Relaxed structures from a DFT study of these cases:
- a 2-atom Bi cluster on Co(0001)
- a single Bi adatom on Co(0001)
- a 3-atom Bi cluster on Co(0001)
- a 4-atom Bi cluster on Co(0001)

They can include metastable forms and reference structures, such as a clean host or a free molecule. Learned potentials proposed many of the starting structures, and made any amorphous part.

A slab (Bi4Co64, net moment 115 μB), relaxed in r2SCAN+rVV10 with the first 32 atoms held:
68
Lattice="9.8556 0 0 4.9278 8.5352 0 0 0 24.5" pbc="T T F"
Co 0 0 2
Co 2.464 0 2
Co 4.928 0 2
Co 7.392 0 2
Co 1.232 2.134 2
Co 3.695 2.134 2
Co 6.16 2.134 2
Co 8.623 2.134 2
Co 2.464 4.268 2
Co 4.928 4.268 2
Co 7.392 4.268 2
Co 9.855 4.268 2
Co 3.695 6.402 2
Co 6.16 6.402 2
Co 8.623 6.402 2
Co 11.087 6.402 2
Co 2.464 1.422 4.003
Co 4.928 1.422 4.003
Co 7.392 1.422 4.003
Co 9.855 1.422 4.003
Co 3.695 3.556 4.003
Co 6.16 3.556 4.003
Co 8.623 3.556 4.003
Co 11.087 3.556 4.003
Co 4.928 5.691 4.003
Co 7.392 5.691 4.003
Co 9.855 5.691 4.003
Co 12.32 5.691 4.003
Co 6.16 7.824 4.003
Co 8.623 7.824 4.003
Co 11.087 7.824 4.003
Co 13.552 7.824 4.003
Co 2.452 -0.001 6.051
Co 1.226 2.124 6.051
Co 3.694 2.133 6.083
Co 6.149 2.13 6.05
Co 8.629 2.139 6.053
Co 4.919 4.26 6.05
Co 7.392 4.268 6.071
Co 9.859 4.28 6.078
Co 12.315 4.276 6.078
Co 6.167 6.403 6.053
Co 8.636 6.398 6.079
Co 11.088 6.402 6.105
Co 13.546 6.401 6.094
Co 9.86 8.527 6.078
Co 12.316 8.531 6.094
Co 14.771 8.528 6.077
Co 2.452 1.416 7.989
Co 4.928 1.426 8.014
Co 9.843 1.416 7.991
Co 7.391 1.481 7.976
Co 11.083 3.502 7.979
Co 3.699 3.555 8.014
Co 6.157 3.555 7.98
Co 8.626 3.557 8
Co 4.978 5.661 7.976
Co 7.394 5.692 8.001
Co 6.148 7.817 7.991
Co 8.574 7.847 7.98
Co 9.861 5.693 8.085
Co 12.323 5.671 8.072
Co 11.072 7.837 8.072
Co 13.551 7.824 8.075
Bi 7.392 0.414 10.326
Bi 11.091 4.56 10.328
Bi 4.057 6.197 10.326
Bi 9.494 7.319 10.328
